Relaxed structures: Ia-3 Dy2O3(110) on F-43m ZnS(110)

1 cell of Dy2O3(110) on 4 of ZnS(110), with [1-1-1] along [1-1-1]; the film is strained by +1.6% and +1.6% in the plane and −1.2% along its normal. The learned potential PET-MAD placed the film on the substrate, for up to three pairs of terminations. DFT then relaxed up to 6 Å on each side of the interface, with the rest of the substrate held and the rest of the film rigid, and the same atoms of each slab alone.

The strained slab of Ia-3 Dy2O3(110) alone (40 Dy and 60 O atoms), relaxed in r2SCAN+rVV10:
100
Lattice="7.595 5.3705 0 -7.595 5.3705 0 0 0 30.24" pbc="T T F"
O -0.069 9.987 6.637
Dy 2.2 3.075 6.722
O -4.045 3.905 6.705
O -3.593 7.17 6.772
Dy -1.953 3.392 6.925
O 0.174 4.015 6.899
Dy -1.922 8.722 6.917
O 3.645 4.558 7
O -0.386 7.231 7.069
Dy 1.507 8.472 7.082
O -1.874 1.725 8.235
Dy -4.082 5.661 8.261
O 1.695 1.811 8.383
Dy 0.023 5.68 8.499
O 2.019 6.756 8.525
Dy -0.062 0.334 8.558
O -2.07 4.613 8.666
Dy 3.982 5.718 8.84
O 5.816 4.237 8.898
O -5.9 4.295 8.9
Dy -1.666 2.996 10.255
O -3.76 6.72 10.259
O -0.281 7.178 10.289
O 0.28 4.267 10.395
Dy 1.86 2.647 10.469
O 3.419 4.277 10.51
Dy 1.834 7.989 10.458
O -0.142 1.398 10.609
O 4 7.21 10.626
Dy -2.199 8.328 10.681
O -5.645 4.27 11.972
O -2.114 4.18 12.056
Dy -0.298 5.679 12.058
O 5.809 4.61 12.196
Dy -3.841 5.664 12.288
Dy 3.755 5.666 12.289
O 1.697 6.718 12.383
Dy 0.211 0.278 12.52
O 2.026 1.778 12.52
O -2.04 7.058 12.604
Dy 2.106 8.351 13.904
O 3.513 4.138 13.966
O 0.034 4.579 13.974
Dy -1.943 3.314 14.134
O 4.078 7.057 14.07
Dy -1.944 8.704 14.135
O -0.367 1.685 14.199
O -3.917 4.581 14.296
O 0.199 9.508 14.301
Dy 1.603 2.98 14.364
Dy 3.502 5.651 15.749
O -1.845 7.059 15.664
O 1.684 7.148 15.748
O -5.584 6.716 15.887
Dy -0.044 0.291 15.98
Dy -0.041 5.664 15.98
O 5.495 4.61 16.075
O -1.768 4.181 16.212
Dy -3.586 5.677 16.211
O 1.76 4.269 16.295
Dy -1.689 8.345 17.596
O -0.287 1.817 17.658
O 3.83 6.749 17.664
Dy 1.858 2.622 17.825
Dy 1.856 8.015 17.827
O 0.28 9.643 17.763
O -4.163 4.275 17.891
O -0.121 6.749 17.987
O -3.599 7.191 17.993
Dy -2.194 2.979 18.055
O 1.928 4.269 19.349
Dy -0.307 0.303 19.446
O 5.482 4.177 19.435
O -1.783 4.613 19.601
O 1.694 1.331 19.743
Dy -3.839 5.655 19.666
Dy 3.758 5.667 19.653
Dy 0.229 5.642 19.873
O 2.026 7.144 19.926
O -2.045 1.707 20
Dy 2.104 2.924 21.311
O 0.037 9.896 21.345
O -4.092 4.139 21.395
O -3.539 7.057 21.411
Dy -1.949 8.649 21.544
Dy -1.958 3.351 21.631
O 3.688 4.573 21.638
O -0.331 7.028 21.643
O 0.199 4.149 21.71
Dy 1.651 8.276 21.921
O -1.896 1.637 23.011
O 1.652 1.691 23.04
Dy -4.182 5.6 23.078
Dy -0.014 0.218 23.243
Dy -0.038 5.624 23.222
O 2.024 6.492 23.328
O -2.081 4.948 23.38
Dy 4.12 5.67 23.414
O 5.745 4.216 23.549
O -5.864 4.32 23.613

The interface (40 Dy, 60 O, 40 S and 40 Zn atoms), relaxed in r2SCAN+rVV10:
180
Lattice="7.595 5.3705 0 -7.595 5.3705 0 0 0 50.4" pbc="T T F"
S -3.799 4.121 7.178
S -0.002 4.121 7.178
S 3.796 4.121 7.178
S -0.002 9.491 7.178
Zn -1.902 3.067 7.743
Zn 1.896 3.067 7.743
Zn -1.902 8.438 7.743
Zn 1.896 8.438 7.743
Zn -3.796 5.366 9.118
Zn 0.002 5.366 9.118
Zn 3.799 5.366 9.118
Zn 0.002 10.737 9.118
S -1.898 1.343 9.22
S 1.9 1.343 9.22
S -1.898 6.714 9.22
S 1.9 6.714 9.22
Zn -1.898 2.696 11.126
Zn 1.9 2.696 11.126
S -3.796 4.047 11.077
S 0.001 4.047 11.077
S 3.799 4.047 11.077
Zn -1.898 8.066 11.126
Zn 1.9 8.066 11.126
S 0.001 9.418 11.077
Zn 0 0 12.997
S -1.899 1.343 12.997
S 1.899 1.343 12.997
Zn -3.798 5.37 12.997
Zn 0 5.37 12.997
Zn 3.798 5.371 12.997
S -1.899 6.713 12.997
S 1.899 6.713 12.997
Zn -1.899 2.685 14.896
Zn 1.899 2.685 14.896
S -3.798 4.028 14.896
S 0 4.028 14.896
S 3.798 4.028 14.896
Zn -1.899 8.056 14.896
Zn 1.899 8.056 14.896
S 0 9.398 14.896
Zn 0 0 16.794
S -1.899 1.343 16.794
S 1.899 1.343 16.794
Zn -3.798 5.37 16.794
Zn 0 5.37 16.794
Zn 3.798 5.371 16.794
S -1.899 6.713 16.794
S 1.899 6.713 16.794
Zn -1.899 2.685 18.693
Zn 1.899 2.685 18.693
S -3.798 4.028 18.693
S 0 4.028 18.693
S 3.798 4.028 18.693
Zn -1.899 8.056 18.693
Zn 1.899 8.056 18.693
S 0 9.398 18.693
Zn -3.797 5.369 20.606
Zn -0.006 5.374 20.567
Zn 3.805 5.357 20.613
S -5.705 6.7 20.57
S -1.898 6.72 20.6
S 1.905 6.704 20.579
S 5.705 6.692 20.555
Zn 0.006 10.701 20.631
Zn -1.965 2.638 22.444
Zn 1.93 2.7 22.428
S -0.036 4 22.479
S 3.801 4.038 22.522
S -3.795 4.065 22.545
Zn 1.946 8.04 22.476
Zn -1.906 8.093 22.485
S 0.037 9.385 22.549
Zn -0.011 5.777 23.894
S 5.651 6.65 24.282
Zn 0.031 0.114 24.435
S 1.901 1.47 24.352
Zn -3.858 5.486 24.433
S 1.978 6.652 24.359
S -1.923 6.79 24.445
Zn 3.855 5.225 24.594
O 0.107 9.903 26.111
O 3.896 4.152 26.235
O -3.907 4.603 26.152
Dy -2.228 3.091 26.377
Dy 1.836 3.163 26.588
Dy 1.874 8.497 26.553
Dy -1.599 8.544 26.714
O -0.186 2.352 26.825
O 0.18 7.27 27.009
O 3.751 7.309 27.053
Dy 0.209 0.525 28.009
O 1.648 4.705 28.134
O 2.226 1.811 28.19
O -1.883 4.299 28.178
Dy -3.8 5.517 28.284
Dy 3.778 5.5 28.265
O 5.911 4.678 28.401
O -2.276 7.167 28.392
O -5.777 4.306 28.45
Dy -0.29 5.881 28.564
O -0.177 1.659 29.921
Dy 1.612 3.186 29.944
O 3.872 7.118 29.873
O 0.128 7.496 30.106
Dy -1.926 3.149 30.154
O 3.621 4.221 30.231
Dy -1.921 8.543 30.159
O -3.651 4.649 30.374
Dy 2.138 8.521 30.378
O -0.1 4.539 30.484
O 1.957 2.078 31.837
Dy 4.033 5.852 31.769
O -2.16 7.01 31.831
O 6.002 4.555 31.935
Dy -0.017 0.812 31.999
Dy -0.015 6.205 31.997
O -6.036 4.553 32.063
O -1.994 2.078 32.159
Dy -4.067 5.849 32.227
O 2.123 7.007 32.166
O 0.077 4.557 33.527
O 3.609 4.647 33.611
Dy -2.17 8.518 33.613
Dy 1.881 3.164 33.844
O -3.659 4.218 33.752
Dy 1.882 8.532 33.844
O -0.176 7.479 33.939
O 0.153 1.679 34.075
Dy -1.662 3.179 34.075
O -3.913 7.14 34.16
O 5.756 4.249 35.529
O -5.955 4.689 35.522
Dy 0.233 5.847 35.46
O 2.205 7.141 35.625
Dy -3.817 5.493 35.69
Dy 3.779 5.513 35.689
O -2.24 1.772 35.755
Dy -0.27 0.476 35.92
O 1.805 4.246 35.851
O -1.674 4.689 35.857
O -3.718 7.139 37.219
O -0.189 7.049 37.304
Dy 1.629 8.546 37.304
O 0.138 2.112 37.442
Dy -1.917 3.166 37.536
Dy -1.914 8.533 37.535
O -3.973 4.217 37.63
Dy 2.136 3.15 37.766
O 3.954 4.647 37.768
O -0.113 9.929 37.851
O -2.166 1.621 39.203
Dy -3.561 5.87 39.153
O 1.979 7.43 39.218
O -1.579 4.556 39.312
Dy 0.003 0.833 39.377
O 1.558 4.56 39.445
Dy -0.02 6.182 39.363
O 2.12 1.652 39.538
Dy 3.51 5.832 39.576
O -1.993 7.484 39.57
O -3.975 4.595 40.934
O 0.131 9.906 40.934
Dy -2.143 3.112 41.002
O 3.909 4.204 41.171
O -0.181 2.075 41.309
Dy 1.826 3.142 41.338
Dy 1.897 8.499 41.283
O 0.15 7.014 41.458
O 3.708 7.101 41.6
Dy -1.678 8.535 41.581
Dy 0.33 0.358 42.775
O 2.216 1.606 42.789
O -1.825 4.249 42.852
Dy 3.789 5.438 42.924
Dy -3.838 5.482 42.93
O 1.663 4.814 42.961
Dy -0.368 5.734 43.117
O -2.157 7.019 43.076
O -5.691 4.211 43.201
O 5.877 4.932 43.151

The strained slab of Ia-3 Dy2O3(110) alone (40 Dy and 60 O atoms), relaxed in r2SCAN+rVV10:
100
Lattice="7.595 5.3705 0 -7.595 5.3705 0 0 0 30.24" pbc="T T F"
O 0.114 9.884 6.634
O -3.916 4.623 6.703
Dy -2.28 3.17 6.842
O 3.928 3.887 6.891
O -0.188 2.332 6.954
Dy 1.882 3.202 7.042
Dy 1.852 8.619 7.02
O 0.196 7.144 7.224
Dy -1.571 8.606 7.188
O 3.749 7.212 7.273
Dy 0.19 0.556 8.332
O 1.641 4.675 8.535
O 2.17 1.807 8.613
O -1.862 4.262 8.609
Dy 3.795 5.471 8.625
Dy -3.805 5.552 8.709
O -2.214 7.144 8.836
O -5.795 4.313 8.902
O 5.934 4.689 8.852
Dy -0.275 5.904 8.943
O 3.879 7.128 10.25
O -0.189 1.686 10.324
Dy 1.604 3.186 10.373
O 0.148 7.496 10.495
Dy -1.92 3.158 10.595
O 3.623 4.223 10.641
Dy -1.917 8.548 10.583
O -3.647 4.652 10.802
Dy 2.15 8.526 10.802
O -0.091 4.558 10.889
Dy 4.035 5.855 12.183
O -2.158 7.013 12.245
O 1.959 2.081 12.251
O 6.004 4.558 12.349
Dy -0.015 0.815 12.414
Dy -0.013 6.207 12.412
O -6.034 4.555 12.477
O -1.992 2.08 12.573
Dy -4.065 5.851 12.642
O 2.125 7.009 12.58
O 0.079 4.559 13.942
O 3.611 4.65 14.026
Dy -2.169 8.521 14.028
O -3.657 4.22 14.166
Dy 1.883 3.166 14.258
Dy 1.884 8.535 14.258
O -0.174 7.482 14.353
O 0.155 1.682 14.49
Dy -1.66 3.182 14.489
O -3.911 7.143 14.574
O 5.758 4.251 15.944
O -5.954 4.692 15.936
Dy 0.235 5.849 15.874
O 2.207 7.144 16.04
Dy -3.815 5.496 16.105
Dy 3.781 5.516 16.104
O -2.238 1.774 16.169
Dy -0.268 0.479 16.334
O 1.807 4.248 16.266
O -1.672 4.692 16.271
O -3.716 7.141 17.633
O -0.187 7.052 17.718
Dy 1.631 8.549 17.718
O 0.14 2.114 17.857
Dy -1.913 8.536 17.95
Dy -1.915 3.168 17.95
O -3.971 4.22 18.045
Dy 2.138 3.152 18.181
O 3.956 4.649 18.182
O -0.111 9.931 18.265
O -2.164 1.623 19.618
Dy -3.559 5.872 19.568
O 1.981 7.433 19.632
O -1.577 4.558 19.727
Dy 0.005 0.835 19.791
Dy -0.018 6.185 19.777
O 1.56 4.563 19.859
O 2.122 1.655 19.953
Dy 3.512 5.835 19.991
O -1.991 7.486 19.984
O -3.973 4.597 21.349
O 0.133 9.909 21.349
Dy -2.142 3.115 21.416
O 3.91 4.206 21.585
O -0.179 2.078 21.724
Dy 1.899 8.502 21.698
Dy 1.828 3.144 21.752
O 0.152 7.016 21.872
O 3.71 7.103 22.015
Dy -1.676 8.537 21.995
Dy 0.331 0.36 23.189
O 2.217 1.608 23.203
O -1.823 4.251 23.267
Dy 3.791 5.44 23.339
Dy -3.836 5.484 23.345
O 1.665 4.816 23.375
Dy -0.366 5.736 23.532
O -2.155 7.022 23.49
O -5.689 4.213 23.615
O 5.879 4.934 23.566
